Relaxed structures: Im-3m Li(100) on I-42d ZnSiAs2(100)

10 cells of Li(100) on 2 of ZnSiAs2(100), with [013] along [001]; the film is strained by +1.8% and −0.8% in the plane and −0.7% along its normal. The learned potential PET-MAD placed the film on the substrate, for up to three pairs of terminations. DFT then relaxed up to 6 Å on each side of the interface, with the rest of the substrate held and the rest of the film rigid, and the same atoms of each slab alone.

The interface (As64Li70Si32Zn32), relaxed in r2SCAN+rVV10:
198
Lattice="0 10.9018 0 -11.1835 0 0 0 0 46.08" pbc="T T F"
As -10.096 0.588 6.627
As -4.504 0.588 6.627
As -6.362 9.709 6.78
As -0.771 9.709 6.78
Si -8.329 10.704 8.104
Si -2.737 10.704 8.104
Zn -10.824 2.205 8.284
Zn -5.232 2.205 8.284
Si -10.786 8.126 8.257
Si -5.194 8.126 8.257
Zn -9.072 6.354 8.417
Zn -3.48 6.354 8.417
As -7.163 1.402 9.44
As -1.571 1.402 9.44
As -6.874 6.88 9.426
As -1.282 6.88 9.426
As -9.79 4.137 9.453
As -4.199 4.137 9.453
As -9.643 9.562 9.697
As -4.051 9.562 9.697
Zn -5.65 0.068 10.891
Zn -0.058 0.068 10.891
Si -8.411 2.779 10.877
Si -2.819 2.779 10.877
Si -5.64 5.436 10.851
Si -0.049 5.436 10.851
Zn -8.3 8.112 10.986
Zn -2.709 8.112 10.986
As -6.99 4.088 12.224
As -1.398 4.088 12.224
As -9.715 1.363 12.295
As -4.123 1.363 12.295
As -9.856 6.814 12.295
As -4.264 6.814 12.295
As -6.99 9.539 12.365
As -1.398 9.539 12.365
Si -8.388 0 13.693
Si -2.796 0 13.693
Zn -5.592 2.725 13.693
Zn 0 2.725 13.693
Zn -8.388 5.451 13.693
Zn -2.796 5.451 13.693
Si -5.592 8.176 13.693
Si 0 8.176 13.693
As -9.786 9.539 15.02
As -4.194 9.539 15.02
As -7.06 1.363 15.09
As -1.468 1.363 15.09
As -6.919 6.814 15.09
As -1.327 6.814 15.09
As -9.786 4.088 15.161
As -4.194 4.088 15.161
Zn -5.592 0 16.488
Zn 0 0 16.488
Si -8.388 2.725 16.488
Si -2.796 2.725 16.488
Si -5.592 5.451 16.488
Si 0 5.451 16.488
Zn -8.388 8.176 16.488
Zn -2.796 8.176 16.488
As -6.99 4.088 17.816
As -1.398 4.088 17.816
As -9.715 1.363 17.886
As -4.123 1.363 17.886
As -9.856 6.814 17.886
As -4.264 6.814 17.886
As -6.99 9.539 17.957
As -1.398 9.539 17.957
Si -8.388 0 19.284
Si -2.796 0 19.284
Zn -5.592 2.725 19.284
Zn 0 2.725 19.284
Zn -8.388 5.451 19.284
Zn -2.796 5.451 19.284
Si -5.592 8.176 19.284
Si 0 8.176 19.284
As -9.786 9.539 20.612
As -4.194 9.539 20.612
As -7.06 1.363 20.682
As -1.468 1.363 20.682
As -6.919 6.814 20.682
As -1.327 6.814 20.682
As -9.786 4.088 20.753
As -4.194 4.088 20.753
Zn -5.592 0 22.08
Zn 0 0 22.08
Si -8.388 2.725 22.08
Si -2.796 2.725 22.08
Si -5.592 5.451 22.08
Si 0 5.451 22.08
Zn -8.388 8.176 22.08
Zn -2.796 8.176 22.08
As -6.979 4.079 23.414
As -1.387 4.077 23.402
As -4.106 1.336 23.495
As -9.734 1.381 23.464
As -9.871 6.833 23.453
As -4.255 6.823 23.481
As -6.963 9.518 23.513
As -1.475 9.591 23.567
Si -8.357 0.013 24.786
Zn -8.371 5.487 24.819
Zn -2.764 5.464 24.839
Si 0 8.252 24.795
Zn -5.606 2.659 24.868
Zn -0.042 2.71 24.901
Si -5.564 8.201 24.892
Si -2.832 0.02 25.011
As -9.774 9.603 26.118
As -9.811 4.169 26.232
As -6.91 6.809 26.218
As -7.149 1.347 26.288
As -4.044 3.957 26.298
As -1.287 6.915 26.278
As -1.416 1.337 26.409
As -4.321 9.593 26.359
Si -5.519 5.37 27.484
Si -8.726 2.596 27.616
Zn -8.127 8.537 27.599
Si -11.005 5.593 27.679
Li -2.711 5.489 27.804
Zn -6.4 10.398 27.837
Zn -10.671 0.377 27.864
Zn -2.684 8.362 27.878
Si -2.725 2.664 27.96
Li -0.146 8.623 28
Li -5.299 1.922 28.327
Li -1.984 -0.001 28.64
As -6.972 3.895 28.714
Li -7.153 6.477 29.122
As -4.431 6.741 29.119
As -9.685 7.093 29.121
Li -8.367 0.592 29.16
As -1.08 4.073 29.163
Li -4.497 9.449 29.194
Li -9.281 4.569 29.558
Li -10.701 2.053 29.901
Li -7.224 9.143 29.988
Li -5.185 4.458 30.391
Li -10.225 9.607 30.365
Li -3.233 1.767 30.497
Li -2.815 5.422 30.584
Li -2.102 8.699 30.576
Li -0.226 6.138 30.774
Li -5.986 0.447 30.977
Li -7.451 3.146 31.135
Li -5.179 7.546 31.363
Li -8.64 6.826 31.457
Li -0.849 0.284 32.434
Li -8.795 0.997 32.403
Li -1.568 3.554 32.366
Li -3.943 10.099 32.603
Li -4.964 2.567 32.831
Li -9.679 4.414 32.797
Li -7.407 9.054 32.803
Li -6.35 5.593 32.945
Li -10.909 8.005 32.894
Li -2.778 6.842 32.981
Li -6.271 0.253 34.438
Li -2.916 1.343 34.438
Li -10.745 2.433 34.438
Li -7.389 3.523 34.438
Li -4.034 4.613 34.438
Li -0.679 5.704 34.438
Li -8.508 6.794 34.438
Li -5.153 7.884 34.438
Li -1.798 8.974 34.438
Li -9.626 10.064 34.438
Li -0.681 0.256 36.11
Li -8.51 1.346 36.11
Li -5.155 2.436 36.11
Li -1.8 3.526 36.11
Li -9.628 4.616 36.11
Li -6.273 5.707 36.11
Li -2.918 6.797 36.11
Li -10.746 7.887 36.11
Li -7.391 8.977 36.11
Li -4.036 10.067 36.11
Li -6.273 0.262 37.768
Li -2.918 1.353 37.768
Li -10.746 2.443 37.768
Li -7.391 3.533 37.768
Li -4.036 4.623 37.768
Li -0.681 5.713 37.768
Li -8.51 6.803 37.768
Li -5.155 7.894 37.768
Li -1.8 8.984 37.768
Li -9.628 10.074 37.768
Li -0.684 0.265 39.602
Li -8.513 1.355 39.602
Li -5.158 2.445 39.602
Li -1.803 3.535 39.602
Li -9.631 4.625 39.602
Li -6.276 5.715 39.602
Li -2.921 6.806 39.602
Li -10.749 7.896 39.602
Li -7.394 8.986 39.602
Li -4.039 10.076 39.602

The strained slab of Im-3m Li(100) alone (Li70), relaxed in r2SCAN+rVV10:
70
Lattice="0 10.9018 0 -11.1835 0 0 0 0 24" pbc="T T F"
Li -0.705 0.311 6.835
Li -8.534 1.401 6.835
Li -5.179 2.491 6.835
Li -1.824 3.581 6.835
Li -9.652 4.672 6.835
Li -6.297 5.762 6.835
Li -2.942 6.852 6.835
Li -10.77 7.942 6.835
Li -7.415 9.032 6.835
Li -4.06 10.123 6.835
Li -6.294 0.309 8.669
Li -2.939 1.399 8.669
Li -10.768 2.489 8.669
Li -7.412 3.579 8.669
Li -4.057 4.669 8.669
Li -0.702 5.76 8.669
Li -8.531 6.85 8.669
Li -5.176 7.94 8.669
Li -1.821 9.03 8.669
Li -9.649 10.12 8.669
Li -0.701 0.303 10.328
Li -8.53 1.393 10.328
Li -5.175 2.483 10.328
Li -1.819 3.573 10.328
Li -9.648 4.664 10.328
Li -6.293 5.754 10.328
Li -2.938 6.844 10.328
Li -10.766 7.934 10.328
Li -7.411 9.024 10.328
Li -4.056 10.114 10.328
Li -6.292 0.3 12.001
Li -2.937 1.39 12.001
Li -10.765 2.48 12.001
Li -7.41 3.57 12.001
Li -4.055 4.66 12.001
Li -0.7 5.75 12.001
Li -8.528 6.841 12.001
Li -5.173 7.931 12.001
Li -1.818 9.021 12.001
Li -9.647 10.111 12.001
Li -0.702 0.303 13.673
Li -8.53 1.393 13.673
Li -5.175 2.483 13.673
Li -1.82 3.573 13.673
Li -9.649 4.663 13.673
Li -6.294 5.754 13.673
Li -2.939 6.844 13.673
Li -10.767 7.934 13.673
Li -7.412 9.024 13.673
Li -4.057 10.114 13.673
Li -6.294 0.309 15.331
Li -2.939 1.399 15.331
Li -10.767 2.49 15.331
Li -7.412 3.58 15.331
Li -4.057 4.67 15.331
Li -0.702 5.76 15.331
Li -8.53 6.85 15.331
Li -5.175 7.941 15.331
Li -1.82 9.031 15.331
Li -9.649 10.121 15.331
Li -0.705 0.311 17.165
Li -8.533 1.402 17.165
Li -5.178 2.492 17.165
Li -1.823 3.582 17.165
Li -9.652 4.672 17.165
Li -6.297 5.762 17.165
Li -2.942 6.853 17.165
Li -10.77 7.943 17.165
Li -7.415 9.033 17.165
Li -4.06 10.123 17.165
